Relaxed structures from a DFT study of interstitial H in amorphous In-Ga-Zn oxide (In:Ga:Zn = 3:1:1)

They can include metastable forms and reference structures, such as a clean host or a free molecule. Learned potentials proposed many of the starting structures, and made any amorphous part.

A periodic cell (Ga14HIn42O98Zn14, charge -1), relaxed in HSE06:
169
Lattice="12.9995 0 0 0 12.9995 0 0 0 12.9995" pbc="T T T"
O 2.449 2.462 0.136
O 5.089 5.53 0.113
O 12.566 2.359 0.192
In 1.702 11.362 0.442
In 0.891 4.003 0.452
O 8.147 6.612 0.532
In 9.13 4.591 0.601
O 9.81 2.599 0.691
O 8.652 9.438 0.71
O 8.937 12.46 0.654
In 12.739 8.922 0.789
Zn 3.838 1.225 0.897
In 5.654 3.838 1.097
O 3.594 10.449 1.099
O 11.357 10.822 1.138
Ga 5.253 11.3 1.11
Zn 6.881 8.63 1.16
O 2.444 4.93 1.408
O 0.281 6.955 1.399
O 10.96 7.933 1.549
O 0.981 0.039 1.711
Zn 4.847 6.652 1.737
O 4.917 12.932 1.777
In 11.456 2.376 1.929
O 3.139 7.757 1.88
O 7.49 4.162 1.959
O 12.484 4.42 2.041
O 0.862 10.217 2.036
O 6.497 10.415 2.099
Ga 1.827 6.47 2.212
O 4.513 2.534 2.283
Ga 11.628 6.236 2.253
Ga 9.049 0.001 2.365
O 9.951 5.361 2.377
In 10.002 9.705 2.404
O 10.823 0.479 2.594
O 6.4 7.469 2.678
In 12.362 11.917 2.686
In 8.26 6.48 2.862
O 7.729 1.136 2.983
O 4.803 5.136 3.002
In 2.717 9.701 3.01
In 3.1 3.923 3.213
In 5.554 0.998 3.481
O 9.009 11.404 3.457
In 8.004 3.15 3.61
In 1.781 0.545 3.671
O 1.498 2.673 3.682
O 9.19 8.231 3.658
O 11.24 2.927 3.911
O 1.599 5.626 3.855
O 11.632 10.326 3.967
In 7.057 10.885 4.044
In 12.992 4.095 4.133
O 11.854 6.531 4.085
O 2.35 11.519 4.052
Zn 5.892 8.22 4.383
O 4.347 9.53 4.385
O 7.664 5.22 4.539
O 1.625 8.579 4.45
O 12.953 12.997 4.484
O 3.667 0.914 4.569
O 6.177 2.792 4.71
O 5.774 12.296 4.681
In 5.548 5.016 4.939
In 10.668 8.051 5.146
Zn 10.339 11.306 5.085
Ga 10.543 1.89 5.235
In 0.553 6.867 5.289
O 8.864 2.64 5.41
O 3.603 4.108 5.432
O 6.972 9.414 5.405
In 0.493 10.098 5.502
In 3.888 11.683 5.463
O 5.161 6.947 5.721
O 10.187 0.135 5.813
In 3.395 8.438 5.895
O 0.076 4.799 6.133
Zn 8.798 4.999 6.137
In 3.356 2.167 6.188
O 12.43 8.375 6.229
O 9.845 9.801 6.238
Ga 6.998 2.347 6.325
O 9.453 6.896 6.402
O 11.841 2.207 6.514
O 2.419 10.263 6.517
In 12.827 0.313 6.571
O 2.167 6.908 6.615
Zn 8.212 8.699 6.622
O 1.911 0.723 6.694
O 12.351 11.292 6.788
O 7.352 0.68 7.024
In 2.725 5.039 7.225
Ga 9.102 0.242 7.302
O 5.177 2.144 7.253
O 7.36 3.933 7.253
Ga 11.912 3.921 7.278
O 10.141 4.397 7.478
O 4.406 11.883 7.488
O 4.664 5.264 7.947
O 2.354 3.132 7.997
In 5.575 7.093 7.958
O 4.003 8.449 8.007
In 10.917 10.374 8.023
O 7.493 7.612 8.086
In 5.579 0.363 8.308
Zn 5.624 3.747 8.45
O 9.37 11.8 8.397
In 9.49 6.806 8.492
Zn 2.102 7.656 8.504
In 3.094 10.46 8.548
O 9.545 1.476 8.647
O 12.781 0.634 8.728
In 1.993 1.059 8.749
H 12.209 6.46 8.817
In 8.753 3.432 8.891
O 9.787 8.875 8.924
O 1.607 5.869 9.04
O 12.407 3.673 9.053
O 1.504 9.235 9.267
Zn 11.436 1.808 9.418
O 11.421 6.453 9.369
O 1.992 12.08 9.429
O 6.785 2.878 9.687
O 4.031 0.981 9.775
In 1.405 3.958 9.819
O 8.87 5.311 9.818
O 6.731 12.562 9.817
O 11.86 10.695 9.919
Zn 0.136 12.088 9.908
O 6.766 9.653 10.003
Ga 8.578 9.396 10.15
In 8.825 12.821 10.162
O 5.744 6.479 10.471
O 4.221 10.702 10.456
O 1.56 1.992 10.617
Zn 0.053 9.236 10.588
O 10.381 2.957 10.714
O 3.486 4.294 10.683
In 11.316 4.814 10.717
Ga 5.963 11.152 10.667
Zn 3.337 12.361 10.808
In 0.96 6.843 11.113
Zn 6.011 8.306 11.104
O 8.438 7.872 11.175
O 10.667 0.237 11.27
In 3.619 2.367 11.316
O 8.995 10.896 11.269
In 7.597 5.943 11.381
Ga 6.911 2.511 11.466
Ga 4.288 5.741 11.465
O 8.209 1.265 11.569
O 0.389 4.776 11.553
O 3.025 7.048 11.626
O 11.493 9.082 12.047
In 11.151 11.267 12.028
O 0.187 12.144 12.007
Ga 9.925 1.744 12.086
O 7.545 4.07 12.232
O 10.474 5.701 12.365
O 1.427 9.483 12.446
O 5.369 2.338 12.487
O 6.303 11.303 12.512
In 0.955 1.024 12.55
O 2.89 12.91 12.558
In 9.87 7.749 12.728
O 5.402 8.48 12.873
In 3.328 8.67 12.875
Ga 8.094 11.054 12.985

A periodic cell (Ga14In42O98Zn14), relaxed in r2SCAN:
168
Lattice="12.9995 0 0 0 12.9995 0 0 0 12.9995" pbc="T T T"
O 12.555 2.458 0.035
O 2.42 2.482 0.093
O 5.145 5.553 0.052
In 0.884 4.12 0.314
In 1.703 11.313 0.366
In 9.145 4.571 0.593
O 8.126 6.577 0.551
O 9.019 12.423 0.59
O 9.805 2.572 0.688
In 12.747 8.897 0.706
O 8.643 9.441 0.724
Zn 3.789 1.251 0.881
In 5.658 3.849 1.074
O 3.613 10.482 1.109
O 11.407 10.762 1.059
Ga 5.269 11.347 1.124
O 2.502 4.935 1.295
O 0.3 6.914 1.295
Zn 6.886 8.707 1.264
O 10.981 7.931 1.535
O 0.995 0.059 1.681
Zn 4.923 6.681 1.687
In 11.517 2.369 1.85
O 4.892 12.977 1.763
O 7.5 4.164 1.943
O 3.185 7.765 1.889
O 12.517 4.407 2.002
O 0.881 10.221 1.997
Ga 1.87 6.465 2.094
O 6.503 10.472 2.138
Ga 11.649 6.228 2.194
Ga 9.104 0.017 2.294
O 4.494 2.547 2.261
O 9.978 5.355 2.376
In 10.033 9.701 2.388
O 10.898 0.449 2.475
In 12.404 11.881 2.641
O 6.407 7.503 2.725
O 4.834 5.16 2.942
In 8.279 6.494 2.869
O 7.785 1.127 2.956
In 2.735 9.706 3.013
In 3.111 3.956 3.177
O 9.088 11.43 3.426
In 5.567 1.034 3.468
In 8.064 3.152 3.585
In 1.773 0.542 3.675
O 1.541 2.671 3.742
O 1.628 5.598 3.733
O 9.195 8.259 3.664
O 11.221 2.904 3.845
O 11.891 6.628 4.01
O 11.675 10.262 3.973
In 12.99 4.05 4.111
In 7.138 10.935 4.071
O 2.24 11.476 4.159
Zn 5.866 8.278 4.412
O 1.606 8.629 4.44
O 12.912 0.006 4.462
O 7.688 5.231 4.528
O 4.318 9.572 4.454
O 3.671 0.894 4.577
O 6.201 2.818 4.663
O 5.808 12.329 4.66
In 5.565 5.072 4.905
Zn 10.401 11.328 5.043
In 0.641 6.86 5.117
In 10.747 8.082 5.12
Ga 10.557 1.9 5.211
O 8.896 2.688 5.427
O 3.632 4.187 5.422
O 6.982 9.452 5.426
In 3.922 11.71 5.448
In 0.589 10.183 5.479
O 10.207 0.141 5.802
O 5.197 6.984 5.763
In 3.412 8.433 6.027
O 0.027 4.845 6.068
Zn 8.815 4.992 6.113
In 3.312 2.235 6.163
O 9.877 9.797 6.197
Ga 6.976 2.412 6.308
O 9.47 6.921 6.328
O 12.525 8.246 6.393
O 11.854 2.246 6.485
Zn 8.242 8.63 6.53
In 12.814 0.336 6.564
O 2.089 6.943 6.599
O 2.417 10.257 6.638
O 1.907 0.721 6.675
O 12.359 11.29 6.75
O 7.334 0.744 6.994
O 5.166 2.234 7.229
Ga 9.072 0.286 7.259
O 7.392 3.975 7.263
Ga 11.92 3.958 7.257
In 2.819 5.159 7.28
O 10.16 4.491 7.495
O 4.492 11.966 7.457
O 2.359 3.179 7.954
O 4.736 5.361 8.024
Zn 0.34 7.337 7.998
O 4.236 8.628 7.991
In 10.831 10.508 7.956
In 5.699 7.185 8.077
O 7.662 7.711 8.166
In 5.606 0.481 8.327
O 9.213 11.795 8.324
Zn 5.657 3.807 8.443
In 9.656 6.755 8.416
In 3.382 10.478 8.505
O 9.58 1.466 8.627
O 12.796 0.552 8.741
In 1.973 1.014 8.735
In 8.79 3.424 8.908
O 1.51 5.865 8.9
O 12.368 3.656 9.036
O 9.971 8.87 9.036
O 11.579 6.653 9.339
O 2.034 11.925 9.365
Zn 11.47 1.759 9.47
O 0.652 8.518 9.526
O 6.773 2.823 9.646
O 3.979 0.968 9.755
In 1.348 3.975 9.754
O 8.939 5.329 9.814
O 11.682 10.772 9.882
Zn 0.202 11.861 9.854
O 6.699 12.607 9.851
O 6.726 9.661 9.968
Zn 11.799 8.683 10.122
Ga 8.534 9.354 10.054
In 8.822 12.823 10.142
O 5.799 6.525 10.431
O 4.215 10.679 10.51
O 1.527 2.018 10.576
O 3.45 4.347 10.637
In 11.292 4.96 10.602
O 10.379 3.019 10.679
In 1.31 7.003 10.705
Ga 5.967 11.167 10.675
Zn 3.314 12.349 10.796
O 10.697 0.293 11.214
O 8.333 7.916 11.207
Zn 6.147 8.318 11.216
O 8.977 10.876 11.214
In 3.593 2.403 11.279
Ga 6.897 2.482 11.442
Ga 4.355 5.742 11.402
In 7.626 5.914 11.36
O 0.444 5.119 11.452
O 8.221 1.264 11.562
O 3.145 7.114 11.557
Ga 9.94 1.795 12.041
O 11.374 8.966 11.99
In 11.145 11.291 11.977
O 0.209 12.103 11.962
O 7.554 4.039 12.203
O 10.478 5.711 12.359
In 0.928 1.026 12.523
O 5.345 2.342 12.454
O 1.47 9.313 12.452
O 6.31 11.294 12.52
O 2.873 12.909 12.531
In 9.787 7.73 12.774
In 3.4 8.685 12.906
Ga 8.115 11.043 12.937
O 5.456 8.45 12.953
